Relaxed surfaces of Sr4Bi2O (I4mm)

Miller indices refer to the conventional cell with roughly a = 5.0 Å, c = 17.7 Å. A slab's termination, or an adsorbate's site, needn't be the most stable one. Unless it was free, the lattice is the bulk crystal's, which may come from another functional.

A (110) slab with H added as an adsorbate (6 Bi, 1 H, 3 O and 12 Sr atoms, net moment 0.7 μB), relaxed in r2SCAN+rVV10 with the first 13 atoms held:
22
Lattice="7.0632 0 0 -3.5316 8.764 0 0 0 25.9949" pbc="T T F"
Sr 1.887 2.852 6.683
Bi 3.48 0.418 8.154
O 0.218 2.569 8.249
Bi 3.405 5.368 8.224
Sr 7.005 0.04 8.364
Sr -0.099 5.959 8.443
Sr 5.274 2.857 9.767
Sr 1.784 2.855 10.069
Sr 3.571 0.064 11.747
Bi -0.034 0.467 11.747
O 3.602 2.658 11.747
Bi -0.065 5.285 11.747
Sr 3.527 5.886 11.747
Sr 1.776 2.865 13.467
Sr 5.26 2.901 13.681
Sr 6.969 0.086 15.146
O 0.129 2.509 15.171
Bi 3.328 5.389 15.165
Bi 3.448 0.523 15.367
Sr -0.228 5.962 15.408
Sr 1.503 3.076 16.957
H 0.151 4.865 17.438

A (110) slab with H added as an adsorbate (6 Bi, 1 H, 3 O and 12 Sr atoms, net moment 1 μB), relaxed in r2SCAN+rVV10 with the first 13 atoms held:
22
Lattice="7.0632 0 0 -3.5316 8.764 0 0 0 25.9949" pbc="T T F"
Sr 1.887 2.852 6.683
Bi 3.48 0.418 8.154
O 0.218 2.569 8.249
Bi 3.405 5.368 8.224
Sr 7.005 0.04 8.364
Sr -0.099 5.959 8.443
Sr 5.274 2.857 9.767
Sr 1.784 2.855 10.069
Sr 3.571 0.064 11.747
Bi -0.034 0.467 11.747
O 3.602 2.658 11.747
Bi -0.065 5.285 11.747
Sr 3.527 5.886 11.747
Sr 1.82 2.854 13.478
Sr 5.255 2.864 13.552
Bi 3.492 5.337 15.183
Sr -0.038 5.946 15.182
Sr 3.515 8.69 15.183
Bi 3.526 0.448 15.276
O 0.209 2.642 15.334
H -0.371 2.825 16.097
Sr 2.313 2.92 17.093

A (110) slab with H added as an adsorbate (6 Bi, 1 H, 3 O and 12 Sr atoms, net moment 1 μB), relaxed in r2SCAN+rVV10 with the first 13 atoms held:
22
Lattice="7.0632 0 0 -3.5316 8.764 0 0 0 25.9949" pbc="T T F"
Sr 1.887 2.852 6.683
Bi 3.48 0.418 8.154
O 0.218 2.569 8.249
Bi 3.405 5.368 8.224
Sr 7.005 0.04 8.364
Sr -0.099 5.959 8.443
Sr 5.274 2.857 9.767
Sr 1.784 2.855 10.069
Sr 3.571 0.064 11.747
Bi -0.034 0.467 11.747
O 3.602 2.658 11.747
Bi -0.065 5.285 11.747
Sr 3.527 5.886 11.747
Sr 1.841 2.9 13.449
Sr 5.347 2.881 13.742
H -1.091 8.185 13.974
Sr -0.128 6.207 14.952
Sr 0.152 0.013 15.084
O 0.263 2.502 15.21
Bi 3.392 5.391 15.264
Bi 3.671 0.611 15.722
Sr 1.736 3.003 16.882

A (110) slab with H added as an adsorbate (6 Bi, 1 H, 3 O and 12 Sr atoms), relaxed in r2SCAN+rVV10 with the first 13 atoms held:
22
Lattice="7.0632 0 0 -3.5316 8.764 0 0 0 25.9949" pbc="T T F"
Sr 1.887 2.852 6.683
Bi 3.48 0.418 8.154
O 0.218 2.569 8.249
Bi 3.405 5.368 8.224
Sr 7.005 0.04 8.364
Sr -0.099 5.959 8.443
Sr 5.274 2.857 9.767
Sr 1.784 2.855 10.069
Sr 3.571 0.064 11.747
Bi -0.034 0.467 11.747
O 3.602 2.658 11.747
Bi -0.065 5.285 11.747
Sr 3.527 5.886 11.747
Sr 1.773 2.895 13.405
Sr 5.257 2.826 13.697
H 3.398 2.826 15.043
Sr 0.013 0.116 15.149
Sr -0.177 5.775 15.092
O 0.243 2.654 15.26
Bi 3.292 5.48 15.28
Bi 3.624 0.289 15.382
Sr 2.02 2.859 16.784

A (110) slab with H added as an adsorbate (6 Bi, 1 H, 3 O and 12 Sr atoms, net moment 1 μB), relaxed in r2SCAN+rVV10 with the first 13 atoms held:
22
Lattice="7.0632 0 0 -3.5316 8.764 0 0 0 25.9949" pbc="T T F"
Sr 1.887 2.852 6.683
Bi 3.48 0.418 8.154
O 0.218 2.569 8.249
Bi 3.405 5.368 8.224
Sr 7.005 0.04 8.364
Sr -0.099 5.959 8.443
Sr 5.274 2.857 9.767
Sr 1.784 2.855 10.069
Sr 3.571 0.064 11.747
Bi -0.034 0.467 11.747
O 3.602 2.658 11.747
Bi -0.065 5.285 11.747
Sr 3.527 5.886 11.747
Sr 1.769 2.871 13.415
Sr 5.246 2.859 13.705
Sr 6.988 0.114 15.144
H 3.387 2.864 15.091
Sr -0.117 5.82 15.069
O 0.2 2.658 15.251
Bi 3.407 5.465 15.284
Bi 3.464 0.312 15.4
Sr 1.931 2.876 16.798

A (110) slab (6 Bi, 3 O and 12 Sr atoms), relaxed in r2SCAN+rVV10 with the first 13 atoms held:
21
Lattice="7.0632 0 0 -3.5316 8.764 0 0 0 25.9949" pbc="T T F"
Sr 1.887 2.852 6.683
Bi 3.48 0.418 8.154
O 0.218 2.569 8.249
Bi 3.405 5.368 8.224
Sr 7.005 0.04 8.364
Sr -0.099 5.959 8.443
Sr 5.274 2.857 9.767
Sr 1.784 2.855 10.069
Sr 3.571 0.064 11.747
Bi -0.034 0.467 11.747
O 3.602 2.658 11.747
Bi -0.065 5.285 11.747
Sr 3.527 5.886 11.747
Sr 1.784 2.855 13.426
Sr 5.275 2.859 13.733
Sr -0.097 5.97 15.05
Sr 7.009 0.042 15.133
O 0.216 2.568 15.244
Bi 3.4 5.369 15.271
Bi 3.481 0.427 15.351
Sr 1.88 2.858 16.814
